Relaxed surfaces of SiPt6Ni10Te31 (P3m1)

Miller indices refer to the conventional cell with roughly a = 15.7 Å, c = 5.4 Å. A slab's termination, or an adsorbate's site, needn't be the most stable one. Unless it was free, the lattice is the bulk crystal's, which may come from another functional.

A (0001) slab (20 Ni, 12 Pt, 2 Si and 62 Te atoms), relaxed in r2SCAN with the first 48 atoms held:
96
Lattice="15.7211 0 0 -7.8606 13.6149 0 0 0 22.4614" pbc="T T F"
Te 3.988 0.024 5.912
Te 11.733 0.024 5.912
Te 2.015 3.442 5.912
Te 5.821 3.361 5.874
Te 9.9 3.361 5.874
Te 13.706 3.442 5.912
Te 0 6.787 5.93
Te -3.827 6.867 5.898
Te 3.827 6.867 5.898
Te 7.861 6.893 5.874
Te 5.887 10.149 5.912
Te 9.834 10.149 5.912
Te -1.983 10.221 5.93
Te 1.983 10.221 5.93
Te 0 13.495 5.898
Si 0 0 6.573
Pt 7.861 2.222 7.238
Ni -1.946 5.692 7.247
Ni 1.946 5.692 7.247
Pt 5.854 5.697 7.238
Pt 9.867 5.697 7.238
Ni -3.904 9.084 7.247
Ni 0 9.077 7.208
Ni 3.904 9.084 7.247
Ni -1.958 12.454 7.247
Ni 1.958 12.454 7.247
Pt 0 2.275 7.251
Ni 3.923 2.265 7.261
Ni 11.798 2.265 7.261
Ni 7.861 9.085 7.261
Pt -5.891 12.478 7.251
Pt 5.891 12.478 7.251
Te 5.836 1.071 8.545
Te 9.885 1.071 8.545
Te 3.846 4.518 8.545
Te 11.875 4.518 8.545
Te -1.952 7.95 8.483
Te 1.952 7.95 8.483
Te 5.87 8.025 8.545
Te 9.851 8.025 8.545
Te 0 11.33 8.483
Te 2.008 1.159 8.639
Te 13.713 1.159 8.639
Te 7.861 4.538 8.612
Te 0 4.69 8.621
Te -3.799 11.27 8.621
Te 3.799 11.27 8.621
Te 7.861 11.296 8.639
Te 5.821 3.361 11.319
Te 9.9 3.361 11.319
Te -3.841 6.859 11.328
Te 3.841 6.859 11.328
Te 7.861 6.893 11.319
Te 0 13.512 11.328
Te 3.967 0 11.402
Te 11.754 0 11.402
Te -1.984 3.435 11.402
Te 1.984 3.435 11.402
Te 0 6.809 11.389
Te -5.877 10.179 11.402
Te -1.964 10.21 11.389
Te 1.964 10.21 11.389
Te 5.877 10.179 11.402
Si 0 0 12.003
Pt 7.861 2.229 12.645
Pt 5.86 5.693 12.645
Pt 9.861 5.693 12.645
Pt 0 2.271 12.748
Ni 3.917 2.261 12.686
Ni 11.804 2.261 12.686
Ni -1.949 5.697 12.657
Ni 1.949 5.697 12.657
Ni -3.901 9.079 12.657
Ni 0 9.077 12.676
Ni 3.901 9.079 12.657
Ni 7.861 9.092 12.686
Pt -5.894 12.479 12.748
Ni -1.952 12.454 12.657
Ni 1.952 12.454 12.657
Pt 5.894 12.479 12.748
Te 5.833 1.073 13.998
Te 9.888 1.073 13.998
Te 3.846 4.515 13.998
Te 11.875 4.515 13.998
Te -1.971 7.938 13.957
Te 1.971 7.938 13.957
Te 5.873 8.026 13.998
Te 9.848 8.026 13.998
Te 0 11.353 13.957
Te 2.035 1.175 14.12
Te 13.686 1.175 14.12
Te 7.861 4.538 14.056
Te 0 4.753 14.064
Te -3.744 11.238 14.064
Te 3.744 11.238 14.064
Te 7.861 11.265 14.12

A (0001) slab with H added as an adsorbate (1 H, 20 Ni, 12 Pt, 2 Si and 62 Te atoms), relaxed in r2SCAN with the first 48 atoms held:
97
Lattice="15.7211 0 0 -7.8606 13.6149 0 0 0 22.4614" pbc="T T F"
Te 2.021 1.167 5.889
Te 13.7 1.167 5.889
Te 7.861 4.538 5.906
Te 0 4.739 5.922
Te -3.756 11.245 5.922
Te 3.756 11.245 5.922
Te 7.861 11.281 5.889
Te 5.827 1.071 5.972
Te 9.894 1.071 5.972
Te 3.841 4.511 5.972
Te 11.88 4.511 5.972
Te -1.972 7.938 6.018
Te 1.972 7.938 6.018
Te 5.874 8.033 5.972
Te 9.847 8.033 5.972
Te 0 11.353 6.018
Pt 7.861 2.228 7.316
Pt 0 2.266 7.268
Ni 3.913 2.259 7.294
Ni 11.808 2.259 7.294
Ni -1.95 5.695 7.318
Ni 1.95 5.695 7.318
Pt 5.86 5.693 7.316
Pt 9.861 5.693 7.316
Ni -3.904 9.078 7.318
Ni 0 9.077 7.297
Ni 3.904 9.078 7.318
Ni 7.861 9.096 7.294
Pt -5.898 12.482 7.268
Ni -1.954 12.457 7.318
Ni 1.954 12.457 7.318
Pt 5.898 12.482 7.268
Si 0 0 8.061
Te 3.977 0.003 8.592
Te 11.744 0.003 8.592
Te 1.991 3.443 8.592
Te 5.815 3.357 8.639
Te 9.906 3.357 8.639
Te 13.73 3.443 8.592
Te 0 6.805 8.582
Te -3.844 6.857 8.636
Te 3.844 6.857 8.636
Te 7.861 6.9 8.639
Te -1.968 10.213 8.582
Te 1.968 10.213 8.582
Te 5.874 10.169 8.592
Te 9.847 10.169 8.592
Te 0 13.515 8.636
Te 2.012 1.162 11.357
Te 13.709 1.162 11.357
Te 7.861 4.538 11.415
Te 0 4.722 11.41
Te -3.771 11.254 11.41
Te 3.771 11.254 11.41
Te 7.861 11.291 11.357
Te 5.826 1.068 11.503
Te 9.895 1.068 11.503
Te 3.838 4.512 11.503
Te 11.883 4.512 11.503
Te 5.873 8.035 11.503
Te 9.849 8.035 11.503
Te -1.959 7.946 11.597
Te 1.959 7.946 11.597
Te 0 11.338 11.597
Pt 0 2.241 12.724
Pt -5.92 12.494 12.724
Pt 5.92 12.494 12.724
Pt 7.861 2.218 12.796
Ni 3.912 2.259 12.765
Ni 11.809 2.259 12.765
Ni -1.943 5.683 12.811
Ni 1.943 5.683 12.811
Pt 5.851 5.698 12.796
Pt 9.87 5.698 12.796
Ni -3.911 9.091 12.811
Ni 3.911 9.091 12.811
Ni 7.861 9.098 12.765
Ni -1.968 12.456 12.811
Ni 1.968 12.456 12.811
Ni 0 9.077 12.862
Si 0 0 13.648
Te 3.934 0.025 14.111
Te 11.787 0.025 14.111
Te 1.989 3.395 14.111
Te 13.732 3.395 14.111
Te 0 6.774 14.132
Te -1.994 10.228 14.132
Te 1.994 10.228 14.132
Te 5.915 10.195 14.111
Te 9.806 10.195 14.111
Te 5.818 3.359 14.152
Te 9.903 3.359 14.152
Te -3.833 6.864 14.154
Te 3.833 6.864 14.154
Te 7.861 6.897 14.152
Te 0 13.502 14.154
H 0 0 15.148

A (0001) slab with S added as an adsorbate (20 Ni, 12 Pt, 1 S, 2 Si and 62 Te atoms), relaxed in r2SCAN with the first 48 atoms held:
97
Lattice="15.7211 0 0 -7.8606 13.6149 0 0 0 22.4614" pbc="T T F"
Te 2.021 1.167 5.889
Te 13.7 1.167 5.889
Te 7.861 4.538 5.906
Te 0 4.739 5.922
Te -3.756 11.245 5.922
Te 3.756 11.245 5.922
Te 7.861 11.281 5.889
Te 5.827 1.071 5.972
Te 9.894 1.071 5.972
Te 3.841 4.511 5.972
Te 11.88 4.511 5.972
Te -1.972 7.938 6.018
Te 1.972 7.938 6.018
Te 5.874 8.033 5.972
Te 9.847 8.033 5.972
Te 0 11.353 6.018
Pt 7.861 2.228 7.316
Pt 0 2.266 7.268
Ni 3.913 2.259 7.294
Ni 11.808 2.259 7.294
Ni -1.95 5.695 7.318
Ni 1.95 5.695 7.318
Pt 5.86 5.693 7.316
Pt 9.861 5.693 7.316
Ni -3.904 9.078 7.318
Ni 0 9.077 7.297
Ni 3.904 9.078 7.318
Ni 7.861 9.096 7.294
Pt -5.898 12.482 7.268
Ni -1.954 12.457 7.318
Ni 1.954 12.457 7.318
Pt 5.898 12.482 7.268
Si 0 0 8.061
Te 3.977 0.003 8.592
Te 11.744 0.003 8.592
Te 1.991 3.443 8.592
Te 5.815 3.357 8.639
Te 9.906 3.357 8.639
Te 13.73 3.443 8.592
Te 0 6.805 8.582
Te -3.844 6.857 8.636
Te 3.844 6.857 8.636
Te 7.861 6.9 8.639
Te -1.968 10.213 8.582
Te 1.968 10.213 8.582
Te 5.874 10.169 8.592
Te 9.847 10.169 8.592
Te 0 13.515 8.636
Te 2.009 1.16 11.38
Te 13.713 1.16 11.38
Te 7.861 4.538 11.446
Te 0 4.756 11.392
Te -3.742 11.237 11.392
Te 3.742 11.237 11.392
Te 7.861 11.296 11.38
Te 5.821 1.071 11.533
Te 9.9 1.071 11.533
Te 3.838 4.506 11.533
Te 11.884 4.506 11.533
Te 5.877 8.039 11.533
Te 9.844 8.039 11.533
Te -1.956 7.947 11.582
Te 1.956 7.947 11.582
Te 0 11.335 11.582
Pt 0 2.241 12.73
Pt -5.92 12.494 12.73
Pt 5.92 12.494 12.73
Pt 7.861 2.217 12.823
Ni 3.909 2.257 12.79
Ni 11.812 2.257 12.79
Ni -1.94 5.69 12.809
Ni 1.94 5.69 12.809
Pt 5.85 5.699 12.823
Pt 9.871 5.699 12.823
Ni -3.903 9.09 12.809
Ni 3.903 9.09 12.809
Ni 7.861 9.101 12.79
Ni -1.963 12.45 12.809
Ni 1.963 12.45 12.809
Ni 0 9.077 12.853
Si 0 0 13.785
Te 3.936 0.007 14.113
Te 11.785 0.007 14.113
Te 1.974 3.406 14.113
Te 13.747 3.406 14.113
Te 0 6.779 14.135
Te -1.99 10.225 14.135
Te 1.99 10.225 14.135
Te 5.898 10.202 14.113
Te 9.823 10.202 14.113
Te 5.814 3.357 14.178
Te 9.907 3.357 14.178
Te -3.82 6.871 14.16
Te 3.82 6.871 14.16
Te 7.861 6.901 14.178
Te 0 13.487 14.16
S 0 0 15.788

A (0001) slab with S added as an adsorbate (20 Ni, 12 Pt, 1 S, 2 Si and 62 Te atoms), relaxed in r2SCAN with the first 48 atoms held:
97
Lattice="15.7211 0 0 -7.8606 13.6149 0 0 0 22.4614" pbc="T T F"
Te 2.021 1.167 5.889
Te 13.7 1.167 5.889
Te 7.861 4.538 5.906
Te 0 4.739 5.922
Te -3.756 11.245 5.922
Te 3.756 11.245 5.922
Te 7.861 11.281 5.889
Te 5.827 1.071 5.972
Te 9.894 1.071 5.972
Te 3.841 4.511 5.972
Te 11.88 4.511 5.972
Te -1.972 7.938 6.018
Te 1.972 7.938 6.018
Te 5.874 8.033 5.972
Te 9.847 8.033 5.972
Te 0 11.353 6.018
Pt 7.861 2.228 7.316
Pt 0 2.266 7.268
Ni 3.913 2.259 7.294
Ni 11.808 2.259 7.294
Ni -1.95 5.695 7.318
Ni 1.95 5.695 7.318
Pt 5.86 5.693 7.316
Pt 9.861 5.693 7.316
Ni -3.904 9.078 7.318
Ni 0 9.077 7.297
Ni 3.904 9.078 7.318
Ni 7.861 9.096 7.294
Pt -5.898 12.482 7.268
Ni -1.954 12.457 7.318
Ni 1.954 12.457 7.318
Pt 5.898 12.482 7.268
Si 0 0 8.061
Te 3.977 0.003 8.592
Te 11.744 0.003 8.592
Te 1.991 3.443 8.592
Te 5.815 3.357 8.639
Te 9.906 3.357 8.639
Te 13.73 3.443 8.592
Te 0 6.805 8.582
Te -3.844 6.857 8.636
Te 3.844 6.857 8.636
Te 7.861 6.9 8.639
Te -1.968 10.213 8.582
Te 1.968 10.213 8.582
Te 5.874 10.169 8.592
Te 9.847 10.169 8.592
Te 0 13.515 8.636
Te 13.663 1.188 11.272
Te 9.866 1.071 11.439
Te 7.854 4.542 11.398
Te 11.866 4.536 11.439
Te 0.027 4.677 11.371
Te 3.824 11.253 11.371
Te 2.026 1.07 11.525
Te 5.827 1.058 11.491
Te 3.859 4.469 11.513
Te 1.996 7.924 11.541
Te -1.931 7.96 11.49
Te 5.919 8.039 11.513
Te 9.858 8.04 11.491
Te -3.853 11.301 11.548
Te 0.002 11.307 11.49
Te 7.947 11.326 11.525
Pt -0.042 2.274 12.711
Ni 11.777 2.277 12.697
Ni -1.943 5.683 12.731
Ni 1.967 12.457 12.731
Pt 5.87 12.514 12.711
Ni 3.935 2.234 12.831
Pt 7.856 2.218 12.773
Ni 1.964 5.663 12.776
Pt 5.861 5.693 12.793
Pt 9.868 5.702 12.773
Ni -3.861 9.045 12.785
Ni 0.032 9.058 12.783
Ni 3.938 9.082 12.776
Ni 7.893 9.09 12.831
Ni -1.903 12.436 12.785
Pt -5.761 12.403 13.034
Si 15.483 0.137 13.648
Te 11.724 0.055 14.061
Te 1.969 3.416 14.115
Te 9.899 3.361 14.116
Te 13.675 3.434 14.061
Te -3.803 6.837 14.111
Te -0.001 6.764 14.058
Te 3.837 6.861 14.132
Te -1.915 10.182 14.106
Te 2.002 10.233 14.058
Te 5.886 10.202 14.115
Te 0.038 13.49 14.111
Te 4.178 0.02 14.211
Te 5.844 3.367 14.172
Te 7.867 6.87 14.172
Te 9.932 9.987 14.211
S -6.931 13.078 15.178

A (0001) slab (20 Ni, 12 Pt, 2 Si and 62 Te atoms), relaxed in r2SCAN with the first 48 atoms held:
96
Lattice="15.7211 0 0 -7.8606 13.6149 0 0 0 22.4614" pbc="T T F"
Te 2.021 1.167 5.889
Te 13.7 1.167 5.889
Te 7.861 4.538 5.906
Te 0 4.739 5.922
Te -3.756 11.245 5.922
Te 3.756 11.245 5.922
Te 7.861 11.281 5.889
Te 5.827 1.071 5.972
Te 9.894 1.071 5.972
Te 3.841 4.511 5.972
Te 11.88 4.511 5.972
Te -1.972 7.938 6.018
Te 1.972 7.938 6.018
Te 5.874 8.033 5.972
Te 9.847 8.033 5.972
Te 0 11.353 6.018
Pt 7.861 2.228 7.316
Pt 0 2.266 7.268
Ni 3.913 2.259 7.294
Ni 11.808 2.259 7.294
Ni -1.95 5.695 7.318
Ni 1.95 5.695 7.318
Pt 5.86 5.693 7.316
Pt 9.861 5.693 7.316
Ni -3.904 9.078 7.318
Ni 0 9.077 7.297
Ni 3.904 9.078 7.318
Ni 7.861 9.096 7.294
Pt -5.898 12.482 7.268
Ni -1.954 12.457 7.318
Ni 1.954 12.457 7.318
Pt 5.898 12.482 7.268
Si 0 0 8.061
Te 3.977 0.003 8.592
Te 11.744 0.003 8.592
Te 1.991 3.443 8.592
Te 5.815 3.357 8.639
Te 9.906 3.357 8.639
Te 13.73 3.443 8.592
Te 0 6.805 8.582
Te -3.844 6.857 8.636
Te 3.844 6.857 8.636
Te 7.861 6.9 8.639
Te -1.968 10.213 8.582
Te 1.968 10.213 8.582
Te 5.874 10.169 8.592
Te 9.847 10.169 8.592
Te 0 13.515 8.636
Te 2.024 1.168 11.353
Te 13.697 1.168 11.353
Te 7.861 4.538 11.394
Te 0 4.708 11.394
Te -3.783 11.261 11.394
Te 3.783 11.261 11.394
Te 7.861 11.278 11.353
Te 5.831 1.074 11.477
Te 9.89 1.074 11.477
Te 3.846 4.513 11.477
Te 11.876 4.513 11.477
Te -1.954 7.948 11.544
Te 1.954 7.948 11.544
Te 5.875 8.028 11.477
Te 9.846 8.028 11.477
Te 0 11.333 11.544
Pt 0 2.276 12.74
Pt -5.89 12.477 12.74
Pt 5.89 12.477 12.74
Pt 7.861 2.221 12.775
Ni 3.921 2.264 12.756
Ni 11.801 2.264 12.756
Ni -1.947 5.69 12.776
Ni 1.947 5.69 12.776
Pt 5.853 5.697 12.775
Pt 9.868 5.697 12.775
Ni -3.906 9.084 12.776
Ni 0 9.077 12.816
Ni 3.906 9.084 12.776
Ni 7.861 9.088 12.756
Ni -1.959 12.456 12.776
Ni 1.959 12.456 12.776
Si 0 0 13.392
Te 3.974 0.022 14.103
Te 11.747 0.022 14.103
Te 2.006 3.431 14.103
Te 5.823 3.362 14.139
Te 9.898 3.362 14.139
Te 13.715 3.431 14.103
Te 0 6.785 14.093
Te -3.831 6.865 14.124
Te 3.831 6.865 14.124
Te 7.861 6.891 14.139
Te -1.985 10.222 14.093
Te 1.985 10.222 14.093
Te 5.892 10.163 14.103
Te 9.829 10.163 14.103
Te 0 13.5 14.124

A (0001) slab (20 Ni, 12 Pt, 2 Si and 62 Te atoms), relaxed in HSE06+D4 with the first 48 atoms held:
96
Lattice="15.7211 0 0 -7.8606 13.6149 0 0 0 22.4614" pbc="T T F"
Te 2.021 1.167 5.889
Te 13.7 1.167 5.889
Te 7.861 4.538 5.906
Te 0 4.739 5.922
Te -3.756 11.245 5.922
Te 3.756 11.245 5.922
Te 7.861 11.281 5.889
Te 5.827 1.071 5.972
Te 9.894 1.071 5.972
Te 3.841 4.511 5.972
Te 11.88 4.511 5.972
Te -1.972 7.938 6.018
Te 1.972 7.938 6.018
Te 5.874 8.033 5.972
Te 9.847 8.033 5.972
Te 0 11.353 6.018
Pt 7.861 2.228 7.316
Pt 0 2.266 7.268
Ni 3.913 2.259 7.294
Ni 11.808 2.259 7.294
Ni -1.95 5.695 7.318
Ni 1.95 5.695 7.318
Pt 5.86 5.693 7.316
Pt 9.861 5.693 7.316
Ni -3.904 9.078 7.318
Ni 0 9.077 7.297
Ni 3.904 9.078 7.318
Ni 7.861 9.096 7.294
Pt -5.898 12.482 7.268
Ni -1.954 12.457 7.318
Ni 1.954 12.457 7.318
Pt 5.898 12.482 7.268
Si 0 0 8.061
Te 3.977 0.003 8.592
Te 11.744 0.003 8.592
Te 1.991 3.443 8.592
Te 5.815 3.357 8.639
Te 9.906 3.357 8.639
Te 13.73 3.443 8.592
Te 0 6.805 8.582
Te -3.844 6.857 8.636
Te 3.844 6.857 8.636
Te 7.861 6.9 8.639
Te -1.968 10.213 8.582
Te 1.968 10.213 8.582
Te 5.874 10.169 8.592
Te 9.847 10.169 8.592
Te 0 13.515 8.636
Te 1.998 1.153 10.971
Te 13.723 1.153 10.971
Te 7.861 4.538 11.008
Te 0 4.674 11.018
Te -3.813 11.278 11.018
Te 3.813 11.278 11.018
Te 7.861 11.308 10.971
Te 5.837 1.081 11.081
Te 9.884 1.081 11.081
Te 3.855 4.514 11.081
Te 11.866 4.514 11.081
Te -1.949 7.951 11.116
Te 1.949 7.951 11.116
Te 5.879 8.019 11.081
Te 9.843 8.019 11.081
Te 0 11.327 11.116
Pt 0 2.277 12.336
Ni 3.915 2.26 12.32
Ni 11.806 2.26 12.32
Ni -1.951 5.693 12.335
Ni 1.951 5.693 12.335
Ni -3.906 9.079 12.335
Ni 3.906 9.079 12.335
Ni 7.861 9.094 12.32
Pt -5.889 12.476 12.336
Ni -1.955 12.458 12.335
Ni 1.955 12.458 12.335
Pt 5.889 12.476 12.336
Pt 7.861 2.224 12.36
Pt 5.856 5.695 12.36
Pt 9.865 5.695 12.36
Ni 0 9.077 12.372
Si 0 0 12.992
Te 3.993 0.028 13.641
Te 11.728 0.028 13.641
Te 2.021 3.444 13.641
Te 13.701 3.444 13.641
Te 0 6.79 13.618
Te 5.888 10.143 13.641
Te 9.833 10.143 13.641
Te -1.98 10.22 13.618
Te 1.98 10.22 13.618
Te 5.809 3.354 13.676
Te 9.912 3.354 13.676
Te -3.823 6.869 13.658
Te 3.823 6.869 13.658
Te 7.861 6.907 13.676
Te 0 13.491 13.658

A (0001) slab with H added as an adsorbate (1 H, 20 Ni, 12 Pt, 2 Si and 62 Te atoms), relaxed in HSE06+D4 with the first 48 atoms held:
97
Lattice="15.7211 0 0 -7.8606 13.6149 0 0 0 22.4614" pbc="T T F"
Te 2.021 1.167 5.889
Te 13.7 1.167 5.889
Te 7.861 4.538 5.906
Te 0 4.739 5.922
Te -3.756 11.245 5.922
Te 3.756 11.245 5.922
Te 7.861 11.281 5.889
Te 5.827 1.071 5.972
Te 9.894 1.071 5.972
Te 3.841 4.511 5.972
Te 11.88 4.511 5.972
Te -1.972 7.938 6.018
Te 1.972 7.938 6.018
Te 5.874 8.033 5.972
Te 9.847 8.033 5.972
Te 0 11.353 6.018
Pt 7.861 2.228 7.316
Pt 0 2.266 7.268
Ni 3.913 2.259 7.294
Ni 11.808 2.259 7.294
Ni -1.95 5.695 7.318
Ni 1.95 5.695 7.318
Pt 5.86 5.693 7.316
Pt 9.861 5.693 7.316
Ni -3.904 9.078 7.318
Ni 0 9.077 7.297
Ni 3.904 9.078 7.318
Ni 7.861 9.096 7.294
Pt -5.898 12.482 7.268
Ni -1.954 12.457 7.318
Ni 1.954 12.457 7.318
Pt 5.898 12.482 7.268
Si 0 0 8.061
Te 3.977 0.003 8.592
Te 11.744 0.003 8.592
Te 1.991 3.443 8.592
Te 5.815 3.357 8.639
Te 9.906 3.357 8.639
Te 13.73 3.443 8.592
Te 0 6.805 8.582
Te -3.844 6.857 8.636
Te 3.844 6.857 8.636
Te 7.861 6.9 8.639
Te -1.968 10.213 8.582
Te 1.968 10.213 8.582
Te 5.874 10.169 8.592
Te 9.847 10.169 8.592
Te 0 13.515 8.636
Te 1.984 1.146 10.973
Te 13.737 1.146 10.973
Te 7.861 4.538 11.011
Te 0 4.675 11.01
Te -3.812 11.277 11.01
Te 3.812 11.277 11.01
Te 7.861 11.324 10.973
Te 5.832 1.08 11.088
Te 9.89 1.08 11.088
Te 3.851 4.51 11.088
Te 11.87 4.51 11.088
Te -1.952 7.949 11.135
Te 1.952 7.949 11.135
Te 5.88 8.025 11.088
Te 9.841 8.025 11.088
Te 0 11.331 11.135
Pt 0 2.246 12.314
Ni 3.907 2.256 12.317
Ni 11.814 2.256 12.317
Ni -1.947 5.685 12.343
Ni 1.947 5.685 12.343
Ni -3.91 9.087 12.343
Ni 3.91 9.087 12.343
Ni 7.861 9.104 12.317
Pt -5.916 12.492 12.314
Ni -1.964 12.458 12.343
Ni 1.964 12.458 12.343
Pt 5.916 12.492 12.314
Pt 7.861 2.223 12.363
Pt 5.856 5.696 12.363
Pt 9.866 5.696 12.363
Ni 0 9.077 12.386
Si 0 0 13.229
Te 3.96 0.03 13.639
Te 11.761 0.03 13.639
Te 2.006 3.414 13.639
Te 13.715 3.414 13.639
Te 0 6.781 13.627
Te -1.988 10.224 13.627
Te 1.988 10.224 13.627
Te 5.907 10.171 13.639
Te 9.814 10.171 13.639
Te 5.809 3.354 13.676
Te 9.912 3.354 13.676
Te -3.821 6.871 13.656
Te 3.821 6.871 13.656
Te 7.861 6.907 13.676
Te 0 13.488 13.656
H 0 0 14.728

A (0001) slab with S added as an adsorbate (20 Ni, 12 Pt, 1 S, 2 Si and 62 Te atoms), relaxed in HSE06+D4 with the first 48 atoms held:
97
Lattice="15.7211 0 0 -7.8606 13.6149 0 0 0 22.4614" pbc="T T F"
Te 2.021 1.167 5.889
Te 13.7 1.167 5.889
Te 7.861 4.538 5.906
Te 0 4.739 5.922
Te -3.756 11.245 5.922
Te 3.756 11.245 5.922
Te 7.861 11.281 5.889
Te 5.827 1.071 5.972
Te 9.894 1.071 5.972
Te 3.841 4.511 5.972
Te 11.88 4.511 5.972
Te -1.972 7.938 6.018
Te 1.972 7.938 6.018
Te 5.874 8.033 5.972
Te 9.847 8.033 5.972
Te 0 11.353 6.018
Pt 7.861 2.228 7.316
Pt 0 2.266 7.268
Ni 3.913 2.259 7.294
Ni 11.808 2.259 7.294
Ni -1.95 5.695 7.318
Ni 1.95 5.695 7.318
Pt 5.86 5.693 7.316
Pt 9.861 5.693 7.316
Ni -3.904 9.078 7.318
Ni 0 9.077 7.297
Ni 3.904 9.078 7.318
Ni 7.861 9.096 7.294
Pt -5.898 12.482 7.268
Ni -1.954 12.457 7.318
Ni 1.954 12.457 7.318
Pt 5.898 12.482 7.268
Si 0 0 8.061
Te 3.977 0.003 8.592
Te 11.744 0.003 8.592
Te 1.991 3.443 8.592
Te 5.815 3.357 8.639
Te 9.906 3.357 8.639
Te 13.73 3.443 8.592
Te 0 6.805 8.582
Te -3.844 6.857 8.636
Te 3.844 6.857 8.636
Te 7.861 6.9 8.639
Te -1.968 10.213 8.582
Te 1.968 10.213 8.582
Te 5.874 10.169 8.592
Te 9.847 10.169 8.592
Te 0 13.515 8.636
Te 13.679 1.179 10.918
Te 7.856 4.541 11.019
Te 0.014 4.654 11.007
Te 3.837 11.276 11.007
Te 1.991 1.082 11.09
Te 5.842 1.074 11.085
Te 9.868 1.078 11.075
Te 3.859 4.489 11.107
Te 11.861 4.531 11.075
Te -1.925 7.949 11.085
Te 1.972 7.938 11.118
Te 5.903 8.029 11.107
Te 9.851 8.019 11.085
Te -3.852 11.301 11.09
Te 0.013 11.308 11.085
Te 7.919 11.35 11.09
Pt -0.04 2.279 12.314
Ni 11.785 2.272 12.299
Ni -1.946 5.685 12.32
Ni 1.957 5.675 12.34
Ni -3.867 9.045 12.324
Ni 3.925 9.083 12.34
Ni -1.906 12.441 12.324
Ni 1.964 12.458 12.32
Pt 5.867 12.51 12.314
Ni 3.921 2.24 12.367
Pt 7.855 2.222 12.368
Pt 5.856 5.696 12.374
Pt 9.863 5.701 12.368
Ni 0.023 9.063 12.358
Ni 7.881 9.099 12.367
Pt -5.768 12.407 12.542
Si 15.489 0.134 13.222
Te 11.713 0.053 13.634
Te 13.671 3.445 13.634
Te -0.002 6.774 13.607
Te -1.94 10.197 13.625
Te 1.993 10.23 13.607
Te 4.164 0.02 13.695
Te 1.986 3.429 13.651
Te 5.818 3.359 13.7
Te 9.907 3.357 13.675
Te -3.807 6.857 13.657
Te 3.822 6.87 13.663
Te 7.861 6.897 13.7
Te 9.925 9.999 13.695
Te 5.884 10.18 13.651
Te 0.019 13.483 13.657
S -6.871 13.044 14.691

A (0001) slab with S added as an adsorbate (20 Ni, 12 Pt, 1 S, 2 Si and 62 Te atoms), relaxed in HSE06+D4 with the first 48 atoms held:
97
Lattice="15.7211 0 0 -7.8606 13.6149 0 0 0 22.4614" pbc="T T F"
Te 2.021 1.167 5.889
Te 13.7 1.167 5.889
Te 7.861 4.538 5.906
Te 0 4.739 5.922
Te -3.756 11.245 5.922
Te 3.756 11.245 5.922
Te 7.861 11.281 5.889
Te 5.827 1.071 5.972
Te 9.894 1.071 5.972
Te 3.841 4.511 5.972
Te 11.88 4.511 5.972
Te -1.972 7.938 6.018
Te 1.972 7.938 6.018
Te 5.874 8.033 5.972
Te 9.847 8.033 5.972
Te 0 11.353 6.018
Pt 7.861 2.228 7.316
Pt 0 2.266 7.268
Ni 3.913 2.259 7.294
Ni 11.808 2.259 7.294
Ni -1.95 5.695 7.318
Ni 1.95 5.695 7.318
Pt 5.86 5.693 7.316
Pt 9.861 5.693 7.316
Ni -3.904 9.078 7.318
Ni 0 9.077 7.297
Ni 3.904 9.078 7.318
Ni 7.861 9.096 7.294
Pt -5.898 12.482 7.268
Ni -1.954 12.457 7.318
Ni 1.954 12.457 7.318
Pt 5.898 12.482 7.268
Si 0 0 8.061
Te 3.977 0.003 8.592
Te 11.744 0.003 8.592
Te 1.991 3.443 8.592
Te 5.815 3.357 8.639
Te 9.906 3.357 8.639
Te 13.73 3.443 8.592
Te 0 6.805 8.582
Te -3.844 6.857 8.636
Te 3.844 6.857 8.636
Te 7.861 6.9 8.639
Te -1.968 10.213 8.582
Te 1.968 10.213 8.582
Te 5.874 10.169 8.592
Te 9.847 10.169 8.592
Te 0 13.515 8.636
Te 1.983 1.145 10.993
Te 13.738 1.145 10.993
Te 7.861 4.538 11.035
Te 0 4.715 11.003
Te -3.777 11.257 11.003
Te 3.777 11.257 11.003
Te 7.861 11.325 10.993
Te 5.824 1.078 11.121
Te 9.897 1.078 11.121
Te 3.845 4.505 11.121
Te 11.876 4.505 11.121
Te -1.947 7.952 11.147
Te 1.947 7.952 11.147
Te 5.882 8.032 11.121
Te 9.839 8.032 11.121
Te 0 11.325 11.147
Pt 0 2.244 12.316
Ni 3.903 2.254 12.346
Ni 11.818 2.254 12.346
Ni 7.861 9.108 12.346
Pt -5.918 12.493 12.316
Pt 5.918 12.493 12.316
Pt 7.861 2.22 12.386
Ni -1.942 5.691 12.355
Ni 1.942 5.691 12.355
Pt 5.853 5.697 12.386
Pt 9.868 5.697 12.386
Ni -3.903 9.088 12.355
Ni 0 9.077 12.403
Ni 3.903 9.088 12.355
Ni -1.961 12.451 12.355
Ni 1.961 12.451 12.355
Si 0 0 13.345
Te 3.951 0.013 13.652
Te 11.77 0.013 13.652
Te 1.987 3.415 13.652
Te 5.81 3.354 13.701
Te 9.912 3.354 13.701
Te 13.734 3.415 13.652
Te 0 6.783 13.656
Te -3.814 6.875 13.675
Te 3.814 6.875 13.675
Te 7.861 6.907 13.701
Te -1.986 10.223 13.656
Te 1.986 10.223 13.656
Te 5.896 10.187 13.652
Te 9.825 10.187 13.652
Te 0 13.48 13.675
S 0 0 15.338
